Relaxed crystal structures

Lu3YAl4O12 (Pm), relaxed in r2SCAN:
{"group": "Pm", "cell": {"a": 5.33, "b": 7.325, "c": 5.115, "beta": 89.89}, "sites": [["Y", "1a", 0.056, 0, 0.986], ["Lu", "1a", 0.5598, 0, 0.5159], ["Lu", "1b", 0.9351, 0.5, 0.0156], ["Lu", "1b", 0.4368, 0.5, 0.485], ["Al", "2c", -0.0019, 0.2513, 0.5007], ["Al", "2c", 0.4979, 0.2511, -0.0008], ["O", "1a", 0.4747, 0, 0.0963], ["O", "1a", 0.9699, 0, 0.4134], ["O", "1b", 0.5257, 0.5, 0.9039], ["O", "1b", 0.0281, 0.5, 0.5968], ["O", "2c", 0.2982, 0.2014, 0.6987], ["O", "2c", 0.7937, 0.2037, 0.7972], ["O", "2c", 0.7007, 0.3007, 0.2982], ["O", "2c", 0.1994, 0.3003, 0.2]]}

Lu3YAc4O12 (P-1), relaxed in r2SCAN:
{"group": "P-1", "cell": {"a": 5.964, "b": 6.105, "c": 8.515, "alpha": 90.06, "beta": 89.96, "gamma": 89.99}, "sites": [["Ac", "2i", 0.9881, 0.0456, 0.2519], ["Ac", "2i", 0.5122, 0.5446, 0.2519], ["Y", "1d", 0.5, 0, 0], ["Lu", "1c", 0, 0.5, 0], ["Lu", "1f", 0.5, 0, 0.5], ["Lu", "1g", 0, 0.5, 0.5], ["O", "2i", 0.1052, 0.4598, 0.2504], ["O", "2i", 0.3935, 0.9588, 0.253], ["O", "2i", 0.7025, 0.3016, 0.0581], ["O", "2i", 0.803, 0.7972, 0.0581], ["O", "2i", 0.7032, 0.2964, 0.4442], ["O", "2i", 0.797, 0.7962, 0.4449]]}

Lu5YO9 (Cm), relaxed in r2SCAN:
{"group": "Cm", "cell": {"a": 13.82, "b": 3.401, "c": 8.442, "beta": 100.53}, "sites": [["Y", "2a", 0.635, 0, 0.488], ["Lu", "2a", 0.3646, 0, 0.5152], ["Lu", "2a", 0.6912, 0, 0.1373], ["Lu", "2a", 0.3085, 0, 0.8646], ["Lu", "2a", 0.9664, 0, 0.1865], ["Lu", "2a", 0.0303, 0, 0.818], ["O", "2a", 0.126, 0, 0.2785], ["O", "2a", 0.8721, 0, 0.7212], ["O", "2a", 0.8248, 0, 0.0332], ["O", "2a", 0.1736, 0, 0.9684], ["O", "2a", 0.7922, 0, 0.3785], ["O", "2a", 0.21, 0, 0.6259], ["O", "2a", 0.4674, 0, 0.3431], ["O", "2a", 0.5283, 0, 0.6608], ["O", "2a", 0.4981, 0, 0.0013]]}

Lu4YAc3O12 (Pm), relaxed in r2SCAN:
{"group": "Pm", "cell": {"a": 6.036, "b": 8.419, "c": 5.856, "beta": 90}, "sites": [["Y", "1a", 0.052, 0, 0.98], ["Ac", "1a", 0.5403, 0, 0.5101], ["Ac", "1b", 0.9558, 0.5, 0.0129], ["Ac", "1b", 0.4452, 0.5, 0.4876], ["Lu", "2c", -0.0044, 0.2432, 0.4993], ["Lu", "2c", 0.4977, 0.2448, 0.0045], ["O", "1a", 0.4212, 0, 0.1076], ["O", "1a", 0.9571, 0, 0.3526], ["O", "1b", 0.5375, 0.5, 0.9036], ["O", "1b", 0.0255, 0.5, 0.6017], ["O", "2c", 0.286, 0.1866, 0.7116], ["O", "2c", 0.8094, 0.178, 0.8168], ["O", "2c", 0.6878, 0.2969, 0.315], ["O", "2c", 0.2027, 0.3104, 0.2087]]}

La3Lu4YO12 (Pm), relaxed in r2SCAN:
{"group": "Pm", "cell": {"a": 5.976, "b": 8.338, "c": 5.757, "beta": 89.96}, "sites": [["Y", "1a", 0.053, 0, 0.98], ["La", "1a", 0.5439, 0, 0.5147], ["La", "1b", 0.9508, 0.5, 0.0157], ["La", "1b", 0.4412, 0.5, 0.4865], ["Lu", "2c", 0.9948, 0.245, 0.5011], ["Lu", "2c", 0.4979, 0.2466, 0.005], ["O", "1a", 0.4218, 0, 0.1256], ["O", "1a", 0.9433, 0, 0.354], ["O", "1b", 0.5471, 0.5, 0.8872], ["O", "1b", 0.0414, 0.5, 0.6207], ["O", "2c", 0.2921, 0.1792, 0.706], ["O", "2c", 0.8092, 0.1769, 0.819], ["O", "2c", 0.6841, 0.3075, 0.3198], ["O", "2c", 0.195, 0.3168, 0.2013]]}
